Relaxed structures: Fm-3m PtIn2(110) on Cc Cu2SiS3(010)

4 cells of PtIn2(110) on 3 of Cu2SiS3(010), with [001] along [100]; the film is strained by −0.4% and −2.5% in the plane and +1.8% along its normal. The learned potential PET-MAD placed the film on the substrate, for up to three pairs of terminations. DFT then relaxed up to 6 Å on each side of the interface, with the rest of the substrate held and the rest of the film rigid, and the same atoms of each slab alone.

The strained slab of Fm-3m PtIn2(110) alone (48 In and 24 Pt atoms), relaxed in r2SCAN+rVV10:
72
Lattice="-1.9758 5.9656 0 -16.8234 -5.9656 0 0 0 25.6" pbc="T T F"
In -15.955 -5.443 7.025
In -11.75 -3.951 7.025
In -16.99 -2.478 7.026
In -7.544 -2.46 7.026
In -12.785 -0.987 7.026
In -3.339 -0.969 7.026
In -8.579 0.505 7.026
In -4.373 1.996 7.026
Pt -14.37 -3.215 7.193
Pt -10.165 -1.723 7.193
Pt -5.959 -0.232 7.193
Pt -1.753 1.259 7.192
Pt -17.461 -0.977 9.35
Pt -13.256 0.514 9.35
Pt -9.05 2.006 9.35
In -13.901 -4.702 9.392
In -9.695 -3.21 9.392
In -14.84 -1.727 9.392
In -5.489 -1.719 9.392
In -10.635 -0.235 9.392
In -1.283 -0.228 9.392
In -6.429 1.256 9.392
In -2.223 2.747 9.392
Pt -4.844 3.497 9.35
In -15.956 -5.469 11.652
In -11.751 -3.977 11.652
Pt -14.371 -3.214 11.671
In -16.992 -2.451 11.652
In -7.545 -2.486 11.652
Pt -10.166 -1.722 11.671
In -12.786 -0.959 11.652
In -3.339 -0.994 11.652
Pt -5.96 -0.231 11.671
In -8.581 0.532 11.652
Pt -1.754 1.26 11.671
In -4.375 2.024 11.652
In -13.905 -4.688 13.941
In -9.699 -3.196 13.941
In -14.84 -1.738 13.94
In -5.493 -1.705 13.941
Pt -17.463 -0.976 13.941
In -10.634 -0.247 13.94
In -1.287 -0.214 13.941
Pt -13.257 0.515 13.941
In -6.429 1.244 13.94
Pt -9.052 2.007 13.941
In -2.223 2.736 13.94
Pt -4.846 3.498 13.941
In -15.957 -5.455 16.215
In -11.751 -3.963 16.215
Pt -14.372 -3.215 16.242
In -16.992 -2.463 16.212
In -7.546 -2.472 16.215
Pt -10.166 -1.724 16.242
In -12.786 -0.971 16.212
In -3.34 -0.981 16.215
Pt -5.96 -0.232 16.242
In -8.58 0.52 16.212
Pt -1.755 1.259 16.242
In -4.374 2.011 16.212
Pt -17.463 -0.978 18.422
Pt -13.257 0.513 18.422
Pt -9.052 2.005 18.422
Pt -4.846 3.496 18.422
In -13.901 -4.722 18.566
In -9.695 -3.231 18.566
In -14.843 -1.709 18.567
In -5.489 -1.739 18.566
In -10.637 -0.218 18.567
In -1.283 -0.248 18.566
In -6.431 1.274 18.567
In -2.225 2.765 18.567
